Relaxed structures: F-43m GaP(110) on Pa-3 RuTe2(110)

3 cells of GaP(110) on 1 of RuTe2(110), with [1-1-2] along [001]; the film is strained by −3.6% and −3.6% in the plane and +2.3% along its normal. The learned potential PET-MAD placed the film on the substrate, for up to three pairs of terminations. DFT then relaxed up to 6 Å on each side of the interface, with the rest of the substrate held and the rest of the film rigid, and the same atoms of each slab alone.

The interface (30 Ga, 30 P, 20 Ru and 40 Te atoms), relaxed in r2SCAN+rVV10:
120
Lattice="6.4169 0 0 0 9.0749 0 0 0 56" pbc="T T F"
Te 2.891 9.025 7.083
Te 5.699 1.114 8.138
Te 0.91 3.412 8.181
Ru 3.205 2.182 8.355
Ru 3.142 6.891 8.411
Te 4.08 4.56 9.223
Te 0.74 6.814 9.255
Te 2.368 1.148 10.507
Ru 0.025 4.544 10.47
Te 4.03 7.927 10.522
Ru 6.405 9.067 10.466
Te 5.598 2.277 11.565
Te 2.407 4.547 11.589
Ru 3.208 2.269 12.735
Te 5.603 5.655 12.735
Ru 3.208 6.806 12.735
Te 0.814 7.957 12.735
Te 4.022 0 13.852
Te 0.814 2.269 13.886
Ru 0 0 15.003
Te 4.022 3.386 15.003
Ru 0 4.537 15.003
Te 2.395 5.688 15.003
Te 5.603 6.806 16.121
Te 2.395 0 16.154
Te 5.603 1.118 17.272
Ru 3.208 2.269 17.272
Te 0.814 3.42 17.272
Ru 3.208 6.806 17.272
Te 4.022 4.537 18.39
Te 0.814 6.806 18.423
Ru 0 0 19.541
Te 2.395 1.151 19.541
Ru 0 4.537 19.541
Te 4.022 7.924 19.541
Te 5.603 2.269 20.658
Te 2.395 4.537 20.692
Ru 3.208 2.269 21.809
Te 5.603 5.655 21.809
Ru 3.208 6.806 21.809
Te 0.814 7.957 21.809
Te 4.022 0 22.927
Te 0.814 2.269 22.961
Te 4.031 3.397 24.086
Ru 0.008 4.538 24.06
Te 2.398 5.689 24.085
Ru 6.408 9.074 24.072
Te 5.602 6.797 25.2
Te 2.387 9.07 25.221
Te 5.595 1.107 26.328
Te 0.802 3.428 26.324
Ru 3.193 2.291 26.372
Ru 3.186 6.772 26.387
Te 3.985 4.544 27.549
Te 0.789 6.789 27.529
Te 2.348 1.096 28.537
Ru 6.266 4.565 28.531
Te 4.032 7.943 28.64
Ru 6.408 9.024 28.555
Te 5.923 2.268 29.685
P 2.268 4.931 30.575
Ga 6.395 5.623 30.799
P 0.138 7.989 30.787
Ga 2.008 2.707 31.043
P 4.167 1.774 31.36
Ga 4.42 8.536 31.37
Ga 3.106 5.458 32.787
P 5.373 4.898 32.865
Ga 1.02 8.625 32.879
P 1.107 1.845 33.035
P 3.142 7.758 33.072
Ga 5.36 2.609 33.162
P 2.14 4.85 34.889
Ga 6.354 5.575 34.904
P 0.019 7.881 34.9
P 4.267 1.795 35.017
Ga 2.109 2.565 34.994
Ga 4.247 8.56 34.972
P 1.063 1.813 36.917
Ga 5.302 2.542 36.917
P 5.341 4.838 36.917
Ga 3.163 5.567 36.917
P 3.202 7.864 36.917
Ga 1.024 8.592 36.917
P 4.272 1.813 38.882
Ga 2.093 2.542 38.882
P 2.133 4.838 38.882
Ga 6.371 5.567 38.882
P 6.411 7.864 38.882
Ga 4.232 8.592 38.882
P 1.063 1.813 40.848
Ga 5.302 2.542 40.848
P 5.341 4.838 40.848
Ga 3.163 5.567 40.848
P 3.202 7.864 40.848
Ga 1.024 8.592 40.848
P 4.272 1.813 42.814
Ga 2.093 2.542 42.814
P 2.133 4.838 42.814
Ga 6.371 5.567 42.814
P 6.411 7.864 42.814
Ga 4.232 8.592 42.814
Ga 5.317 2.555 44.746
Ga 3.178 5.58 44.746
Ga 1.039 8.605 44.746
P 1.085 1.83 44.798
P 5.363 4.855 44.798
P 3.224 7.88 44.798
P 4.275 1.819 46.704
P 2.136 4.844 46.704
P 6.414 7.869 46.704
Ga 2.089 2.543 46.825
Ga 6.367 5.568 46.825
Ga 4.228 8.593 46.825
Ga 5.618 2.768 48.315
Ga 3.479 5.793 48.315
Ga 1.34 8.818 48.315
P 1.218 1.926 48.948
P 5.496 4.951 48.948
P 3.357 7.976 48.948

The strained slab of F-43m GaP(110) alone (30 Ga and 30 P atoms), relaxed in r2SCAN+rVV10:
60
Lattice="6.4169 0 0 0 9.0749 0 0 0 32" pbc="T T F"
P 4.423 1.926 6.901
P 2.284 4.951 6.901
P 0.145 7.976 6.901
Ga 2.405 2.768 7.542
Ga 0.266 5.793 7.542
Ga 4.544 8.818 7.542
Ga 5.282 2.536 9.026
Ga 3.143 5.561 9.026
Ga 1.004 8.586 9.026
P 1.057 1.817 9.145
P 5.335 4.842 9.145
P 3.196 7.867 9.145
P 4.283 1.832 11.057
Ga 2.095 2.554 11.11
P 2.143 4.857 11.057
Ga 6.373 5.579 11.11
P 0.005 7.882 11.057
Ga 4.234 8.604 11.11
P 1.051 1.821 13.049
Ga 5.29 2.549 13.049
P 5.329 4.846 13.049
Ga 3.151 5.574 13.049
P 3.19 7.871 13.049
Ga 1.012 8.599 13.049
P 4.26 1.821 15.015
Ga 2.081 2.549 15.015
P 2.121 4.846 15.015
Ga 6.359 5.574 15.015
P 6.399 7.871 15.015
Ga 4.22 8.599 15.015
P 1.051 1.821 16.98
Ga 5.29 2.549 16.98
P 5.329 4.846 16.98
Ga 3.151 5.574 16.98
P 3.19 7.871 16.98
Ga 1.012 8.599 16.98
P 4.26 1.821 18.946
Ga 2.081 2.549 18.946
P 2.121 4.846 18.946
Ga 6.359 5.574 18.946
P 6.399 7.871 18.946
Ga 4.22 8.599 18.946
P 1.073 1.837 20.93
Ga 5.305 2.562 20.878
P 5.35 4.862 20.93
Ga 3.166 5.587 20.878
P 3.212 7.887 20.93
Ga 1.027 8.612 20.878
P 4.262 1.826 22.836
P 2.123 4.851 22.836
P 6.401 7.876 22.836
Ga 2.076 2.55 22.958
Ga 6.354 5.575 22.958
Ga 4.215 8.6 22.958
Ga 5.606 2.775 24.447
Ga 3.467 5.8 24.447
Ga 1.328 8.825 24.447
P 1.206 1.933 25.08
P 5.484 4.958 25.08
P 3.345 7.983 25.08
